Relaxed surfaces of Zn2Ge3O8 (P4332)

Miller indices refer to the conventional cell with roughly a = 8.3 Å. A slab's termination, or an adsorbate's site, needn't be the most stable one. Unless it was free, the lattice is the bulk crystal's, which may come from another functional.

A (110) slab with OH added as an adsorbate (24 Ge, 1 H, 65 O and 16 Zn atoms, net moment 1 μB), relaxed in r2SCAN with the first 56 atoms held:
106
Lattice="8.2166 0 0 0 11.62 0 0 0 25.6362" pbc="T T F"
O 7.544 3.121 5.733
O 6.835 11.404 5.733
O 2.748 2.935 6.045
O 3.415 11.59 6.045
Ge 0.889 2.937 6.35
Ge 5.273 11.588 6.35
O 1.186 1.364 7.106
O 4.977 1.541 7.106
Zn 6.202 3.095 7.131
Zn 8.177 11.43 7.131
O 1.262 4.46 7.223
O 4.817 4.457 7.228
O 5.234 7.04 7.161
O 0.929 7.485 7.161
O 1.345 10.068 7.228
O 4.901 10.065 7.223
Ge 3.081 1.453 7.287
Ge 3.066 4.231 7.523
Ge 3.097 10.294 7.523
Zn 0.069 5.971 7.551
Zn 6.093 8.554 7.551
Ge 5.068 5.912 8.474
Ge 1.095 8.613 8.474
O 3.094 0.133 8.574
O 3.069 2.772 8.574
O 3.183 5.634 8.615
O 2.979 8.891 8.615
O 6.897 5.452 8.651
O 7.482 9.073 8.651
O 7.31 0.043 8.915
O 7.069 2.862 8.915
O 5.015 6.933 10.026
O 1.147 7.592 10.026
Ge 7.19 1.453 10.056
Ge 7.133 4.345 10.093
O 5.19 4.441 10.14
Zn 1.96 5.848 10.125
Zn 4.203 8.677 10.125
O 0.972 10.084 10.14
Ge 7.246 10.18 10.093
Zn 2.06 0.096 10.254
Zn 4.103 2.809 10.254
O 0.745 4.341 10.305
O 5.417 10.184 10.305
O 5.33 1.34 10.398
O 0.832 1.565 10.398
O 7.252 2.908 11.428
O 7.127 11.617 11.428
O 6.922 5.608 11.481
Ge 5.105 5.778 11.528
Ge 1.057 8.747 11.528
O 7.457 8.917 11.481
Ge 0.997 2.937 11.608
Ge 5.166 11.588 11.608
O 2.813 3.107 11.655
O 3.349 11.418 11.655
O 3.145 5.807 11.707
O 3.004 8.739 11.692
O 4.938 7.159 12.726
O 1.216 7.371 12.727
O 4.864 4.38 12.825
O 1.28 10.144 12.849
Zn 0.001 5.888 12.888
Zn 6.214 8.586 12.924
O 1.079 4.249 12.996
Ge 3.037 4.374 13.05
Ge 3.089 10.173 13.047
O 5.089 10.255 13.018
Zn 0.06 0.016 13.058
O 5.28 1.12 13.114
O 0.93 1.736 13.115
Zn 6.087 2.888 13.066
Ge 3.074 7.262 13.068
O 2.913 5.86 14.221
O 3.212 8.685 14.172
O 2.81 3.268 14.471
O 3.328 11.337 14.46
Ge 5.216 11.553 14.514
O 7.355 2.903 14.596
O 7.303 5.854 14.622
O 7.186 8.547 14.618
O 7.064 11.315 14.553
Ge 1.027 2.716 14.673
Zn 3.561 2.098 15.692
Ge 7.168 4.364 15.654
O 5.363 4.059 15.812
Ge 7.065 9.941 15.772
O 5.143 1.212 15.887
O 1.708 1.52 15.902
O 5.214 7.175 15.879
Ge 7.167 7.188 15.917
O 5.303 10.277 15.915
O 0.728 4.108 15.969
Zn 1.974 5.665 16.027
Zn 4.034 8.714 15.98
Zn 2.052 11.189 15.969
O 0.825 7.249 16.294
O 0.376 10.42 16.542
Ge 4.928 5.583 16.629
O 2.6 9.462 16.958
O 6.773 5.649 17.073
O 7.163 8.591 17.124
O 3.394 5.524 17.336
Ge 0.95 8.787 17.296
O 0.933 8.562 19.028
H 1.817 8.722 19.374

A (110) slab with OH added as an adsorbate (24 Ge, 1 H, 65 O and 16 Zn atoms, net moment 1 μB), relaxed in r2SCAN with the first 56 atoms held:
106
Lattice="8.2166 0 0 0 11.62 0 0 0 25.6362" pbc="T T F"
O 7.544 3.121 5.733
O 6.835 11.404 5.733
O 2.748 2.935 6.045
O 3.415 11.59 6.045
Ge 0.889 2.937 6.35
Ge 5.273 11.588 6.35
O 1.186 1.364 7.106
O 4.977 1.541 7.106
Zn 6.202 3.095 7.131
Zn 8.177 11.43 7.131
O 1.262 4.46 7.223
O 4.817 4.457 7.228
O 5.234 7.04 7.161
O 0.929 7.485 7.161
O 1.345 10.068 7.228
O 4.901 10.065 7.223
Ge 3.081 1.453 7.287
Ge 3.066 4.231 7.523
Ge 3.097 10.294 7.523
Zn 0.069 5.971 7.551
Zn 6.093 8.554 7.551
Ge 5.068 5.912 8.474
Ge 1.095 8.613 8.474
O 3.094 0.133 8.574
O 3.069 2.772 8.574
O 3.183 5.634 8.615
O 2.979 8.891 8.615
O 6.897 5.452 8.651
O 7.482 9.073 8.651
O 7.31 0.043 8.915
O 7.069 2.862 8.915
O 5.015 6.933 10.026
O 1.147 7.592 10.026
Ge 7.19 1.453 10.056
Ge 7.133 4.345 10.093
O 5.19 4.441 10.14
Zn 1.96 5.848 10.125
Zn 4.203 8.677 10.125
O 0.972 10.084 10.14
Ge 7.246 10.18 10.093
Zn 2.06 0.096 10.254
Zn 4.103 2.809 10.254
O 0.745 4.341 10.305
O 5.417 10.184 10.305
O 5.33 1.34 10.398
O 0.832 1.565 10.398
O 7.252 2.908 11.428
O 7.127 11.617 11.428
O 6.922 5.608 11.481
Ge 5.105 5.778 11.528
Ge 1.057 8.747 11.528
O 7.457 8.917 11.481
Ge 0.997 2.937 11.608
Ge 5.166 11.588 11.608
O 2.813 3.107 11.655
O 3.349 11.418 11.655
O 3.144 5.798 11.722
O 3.018 8.714 11.719
O 4.946 7.15 12.746
O 1.218 7.37 12.744
O 4.865 4.378 12.84
O 1.314 10.145 12.841
Zn 8.19 5.92 12.895
Zn 6.166 8.632 12.891
Zn 0.123 0.036 12.994
Zn 6.035 2.85 13.012
O 1.085 4.273 13.033
O 5.064 10.253 13.012
O 5.254 1.115 13.07
O 0.902 1.791 13.073
Ge 3.061 4.348 13.077
Ge 3.082 7.268 13.08
Ge 3.133 10.186 13.084
O 2.965 5.845 14.233
O 3.199 8.681 14.237
Ge 0.935 2.905 14.537
O 2.781 3.213 14.521
O 7.29 3.154 14.454
O 3.371 11.323 14.536
O 7.109 11.418 14.469
Ge 5.231 0.15 14.647
O 7.187 5.944 14.596
O 7.204 8.589 14.581
Ge 7.136 4.473 15.637
Ge 7.224 10.066 15.612
O 0.752 1.545 15.738
O 5.304 1.39 15.825
Zn 2.118 0.21 15.873
Zn 4.018 2.686 15.934
O 0.694 4.209 15.948
O 5.333 4.236 15.944
Ge 7.191 7.272 15.872
O 5.475 10.316 15.927
Zn 2.073 5.617 16.001
O 0.876 7.182 16.046
Zn 4.097 8.942 16
O 0.812 10.323 15.958
O 5.292 7.36 16.054
Ge 4.979 5.777 16.787
Ge 1.179 8.768 16.784
O 2.727 1.655 17.074
O 6.845 5.775 17.106
O 7.538 8.757 17.097
O 3.415 5.586 17.407
O 2.742 8.96 17.397
H 1.995 2.105 17.518

A (110) slab with OH added as an adsorbate (24 Ge, 1 H, 65 O and 16 Zn atoms, net moment 1 μB), relaxed in r2SCAN with the first 56 atoms held:
106
Lattice="8.2166 0 0 0 11.62 0 0 0 25.6362" pbc="T T F"
O 7.544 3.121 5.733
O 6.835 11.404 5.733
O 2.748 2.935 6.045
O 3.415 11.59 6.045
Ge 0.889 2.937 6.35
Ge 5.273 11.588 6.35
O 1.186 1.364 7.106
O 4.977 1.541 7.106
Zn 6.202 3.095 7.131
Zn 8.177 11.43 7.131
O 1.262 4.46 7.223
O 4.817 4.457 7.228
O 5.234 7.04 7.161
O 0.929 7.485 7.161
O 1.345 10.068 7.228
O 4.901 10.065 7.223
Ge 3.081 1.453 7.287
Ge 3.066 4.231 7.523
Ge 3.097 10.294 7.523
Zn 0.069 5.971 7.551
Zn 6.093 8.554 7.551
Ge 5.068 5.912 8.474
Ge 1.095 8.613 8.474
O 3.094 0.133 8.574
O 3.069 2.772 8.574
O 3.183 5.634 8.615
O 2.979 8.891 8.615
O 6.897 5.452 8.651
O 7.482 9.073 8.651
O 7.31 0.043 8.915
O 7.069 2.862 8.915
O 5.015 6.933 10.026
O 1.147 7.592 10.026
Ge 7.19 1.453 10.056
Ge 7.133 4.345 10.093
O 5.19 4.441 10.14
Zn 1.96 5.848 10.125
Zn 4.203 8.677 10.125
O 0.972 10.084 10.14
Ge 7.246 10.18 10.093
Zn 2.06 0.096 10.254
Zn 4.103 2.809 10.254
O 0.745 4.341 10.305
O 5.417 10.184 10.305
O 5.33 1.34 10.398
O 0.832 1.565 10.398
O 7.252 2.908 11.428
O 7.127 11.617 11.428
O 6.922 5.608 11.481
Ge 5.105 5.778 11.528
Ge 1.057 8.747 11.528
O 7.457 8.917 11.481
Ge 0.997 2.937 11.608
Ge 5.166 11.588 11.608
O 2.813 3.107 11.655
O 3.349 11.418 11.655
O 3.143 5.801 11.711
O 3.013 8.716 11.71
O 4.936 7.152 12.739
O 1.211 7.357 12.733
O 4.866 4.375 12.827
O 1.305 10.151 12.833
Zn 6.165 8.62 12.884
Zn 0.083 0.028 13.008
Zn 6.096 2.883 13.042
O 1.085 4.261 13.02
Ge 3.051 4.367 13.041
Zn 8.164 5.894 12.957
Ge 3.132 10.161 13.05
O 5.073 10.256 13.002
O 5.262 1.135 13.107
O 0.904 1.772 13.093
Ge 3.072 7.264 13.08
O 2.964 5.85 14.222
O 3.192 8.678 14.223
O 2.818 3.22 14.448
O 7.323 3.144 14.528
O 3.355 11.29 14.486
O 7.08 11.449 14.518
Ge 0.97 2.867 14.574
O 7.211 8.572 14.559
Ge 5.195 0.12 14.658
O 7.216 5.87 14.674
Zn 1.949 0.205 15.562
Zn 4.21 2.799 15.602
Ge 7.19 10.037 15.604
Ge 7.175 4.39 15.833
O 1.065 1.732 15.929
O 0.829 4.34 15.867
O 5.319 4.326 15.942
Ge 7.199 7.249 15.859
O 0.776 10.312 15.913
O 5.44 10.285 15.895
O 5.045 1.259 15.965
Zn 2.162 5.723 16.036
O 5.295 7.387 16.014
Zn 4.057 8.923 16.013
O 0.885 7.216 16.059
Ge 5.004 5.845 16.829
Ge 1.156 8.798 16.802
H 8.122 2.462 16.893
O 7.515 8.78 17.087
O 6.839 5.852 17.164
O 7.607 3.243 17.268
O 2.718 9.006 17.41
O 3.443 5.723 17.466

A (110) slab (24 Ge, 64 O and 16 Zn atoms), relaxed in HSE06+D4 with the first 56 atoms held:
104
Lattice="8.2166 0 0 0 11.62 0 0 0 25.6362" pbc="T T F"
O 7.544 3.121 5.733
O 6.835 11.404 5.733
O 2.748 2.935 6.045
O 3.415 11.59 6.045
Ge 0.889 2.937 6.35
Ge 5.273 11.588 6.35
O 1.186 1.364 7.106
O 4.977 1.541 7.106
Zn 6.202 3.095 7.131
Zn 8.177 11.43 7.131
O 1.262 4.46 7.223
O 4.817 4.457 7.228
O 5.234 7.04 7.161
O 0.929 7.485 7.161
O 1.345 10.068 7.228
O 4.901 10.065 7.223
Ge 3.081 1.453 7.287
Ge 3.066 4.231 7.523
Ge 3.097 10.294 7.523
Zn 0.069 5.971 7.551
Zn 6.093 8.554 7.551
Ge 5.068 5.912 8.474
Ge 1.095 8.613 8.474
O 3.094 0.133 8.574
O 3.069 2.772 8.574
O 3.183 5.634 8.615
O 2.979 8.891 8.615
O 6.897 5.452 8.651
O 7.482 9.073 8.651
O 7.31 0.043 8.915
O 7.069 2.862 8.915
O 5.015 6.933 10.026
O 1.147 7.592 10.026
Ge 7.19 1.453 10.056
Ge 7.133 4.345 10.093
O 5.19 4.441 10.14
Zn 1.96 5.848 10.125
Zn 4.203 8.677 10.125
O 0.972 10.084 10.14
Ge 7.246 10.18 10.093
Zn 2.06 0.096 10.254
Zn 4.103 2.809 10.254
O 0.745 4.341 10.305
O 5.417 10.184 10.305
O 5.33 1.34 10.398
O 0.832 1.565 10.398
O 7.252 2.908 11.428
O 7.127 11.617 11.428
O 6.922 5.608 11.481
Ge 5.105 5.778 11.528
Ge 1.057 8.747 11.528
O 7.457 8.917 11.481
Ge 0.997 2.937 11.608
Ge 5.166 11.588 11.608
O 2.813 3.107 11.655
O 3.349 11.418 11.655
O 3.148 5.806 11.7
O 3.014 8.719 11.7
O 4.93 7.15 12.722
O 1.233 7.375 12.722
O 4.849 4.377 12.814
O 1.313 10.148 12.814
Zn 0.011 5.905 12.855
Zn 6.152 8.62 12.855
Zn 0.1 0.039 12.994
Zn 6.063 2.866 12.994
O 1.089 4.272 12.979
Ge 3.027 4.372 13.026
Ge 3.135 10.153 13.026
O 5.074 10.253 12.979
O 5.251 1.118 13.097
O 0.911 1.787 13.097
Ge 3.081 7.263 13.06
O 2.96 5.855 14.193
O 3.202 8.67 14.193
O 7.304 3.081 14.492
O 2.788 3.275 14.466
O 7.18 5.944 14.523
O 7.199 8.581 14.523
O 3.375 11.25 14.466
O 7.075 11.444 14.492
Ge 5.195 0.099 14.638
Ge 0.968 2.806 14.638
Zn 1.998 0.149 15.59
Zn 4.165 2.756 15.59
Ge 7.18 4.488 15.564
Ge 7.199 10.037 15.564
Ge 7.19 7.263 15.798
O 5.007 1.223 15.944
O 1.155 1.682 15.944
O 0.703 4.26 15.87
O 5.382 4.261 15.854
O 0.78 10.264 15.854
O 5.459 10.265 15.87
Zn 2.09 5.621 15.974
O 0.859 7.176 15.978
O 5.303 7.349 15.978
Zn 4.072 8.904 15.974
Ge 5.011 5.778 16.721
Ge 1.152 8.747 16.721
O 6.852 5.783 17.034
O 7.527 8.742 17.034
O 3.46 5.591 17.348
O 2.702 8.934 17.348

A (110) slab with OH added as an adsorbate (24 Ge, 1 H, 65 O and 16 Zn atoms, net moment 1 μB), relaxed in HSE06+D4 with the first 56 atoms held:
106
Lattice="8.2166 0 0 0 11.62 0 0 0 25.6362" pbc="T T F"
O 7.544 3.121 5.733
O 6.835 11.404 5.733
O 2.748 2.935 6.045
O 3.415 11.59 6.045
Ge 0.889 2.937 6.35
Ge 5.273 11.588 6.35
O 1.186 1.364 7.106
O 4.977 1.541 7.106
Zn 6.202 3.095 7.131
Zn 8.177 11.43 7.131
O 1.262 4.46 7.223
O 4.817 4.457 7.228
O 5.234 7.04 7.161
O 0.929 7.485 7.161
O 1.345 10.068 7.228
O 4.901 10.065 7.223
Ge 3.081 1.453 7.287
Ge 3.066 4.231 7.523
Ge 3.097 10.294 7.523
Zn 0.069 5.971 7.551
Zn 6.093 8.554 7.551
Ge 5.068 5.912 8.474
Ge 1.095 8.613 8.474
O 3.094 0.133 8.574
O 3.069 2.772 8.574
O 3.183 5.634 8.615
O 2.979 8.891 8.615
O 6.897 5.452 8.651
O 7.482 9.073 8.651
O 7.31 0.043 8.915
O 7.069 2.862 8.915
O 5.015 6.933 10.026
O 1.147 7.592 10.026
Ge 7.19 1.453 10.056
Ge 7.133 4.345 10.093
O 5.19 4.441 10.14
Zn 1.96 5.848 10.125
Zn 4.203 8.677 10.125
O 0.972 10.084 10.14
Ge 7.246 10.18 10.093
Zn 2.06 0.096 10.254
Zn 4.103 2.809 10.254
O 0.745 4.341 10.305
O 5.417 10.184 10.305
O 5.33 1.34 10.398
O 0.832 1.565 10.398
O 7.252 2.908 11.428
O 7.127 11.617 11.428
O 6.922 5.608 11.481
Ge 5.105 5.778 11.528
Ge 1.057 8.747 11.528
O 7.457 8.917 11.481
Ge 0.997 2.937 11.608
Ge 5.166 11.588 11.608
O 2.813 3.107 11.655
O 3.349 11.418 11.655
O 3.149 5.808 11.698
O 2.999 8.741 11.683
O 4.926 7.157 12.709
O 1.225 7.372 12.713
O 4.858 4.384 12.809
O 1.285 10.14 12.837
Zn 0.017 5.884 12.864
Zn 6.2 8.578 12.894
Zn 0.069 0.017 13.041
O 1.085 4.249 12.972
Ge 3.032 4.377 13.028
Ge 3.072 7.26 13.046
Ge 3.086 10.167 13.028
O 5.086 10.252 12.995
O 5.277 1.113 13.111
O 0.938 1.737 13.104
Zn 6.082 2.889 13.052
O 3.215 8.682 14.141
O 2.912 5.862 14.192
O 2.816 3.271 14.434
O 3.342 11.319 14.441
O 7.053 11.3 14.517
Ge 5.211 11.524 14.476
O 7.376 2.895 14.57
O 7.298 5.843 14.587
O 7.179 8.531 14.577
Ge 1.052 2.702 14.659
Ge 7.184 4.355 15.609
Zn 3.59 2.204 15.738
Ge 7.062 9.922 15.72
O 5.379 4.033 15.776
O 5.217 7.156 15.837
O 5.163 1.197 15.885
O 1.737 1.534 15.891
O 0.733 4.105 15.932
Ge 7.163 7.178 15.868
Zn 4.041 8.713 15.941
O 5.312 10.274 15.879
Zn 2.054 11.209 15.945
Zn 1.975 5.664 15.99
O 0.816 7.244 16.241
O 0.38 10.388 16.465
Ge 4.941 5.565 16.569
O 2.595 9.449 16.919
O 6.77 5.632 17.017
O 7.16 8.579 17.064
Ge 0.949 8.777 17.23
O 3.414 5.475 17.277
O 0.921 8.55 18.959
H 1.794 8.729 19.316
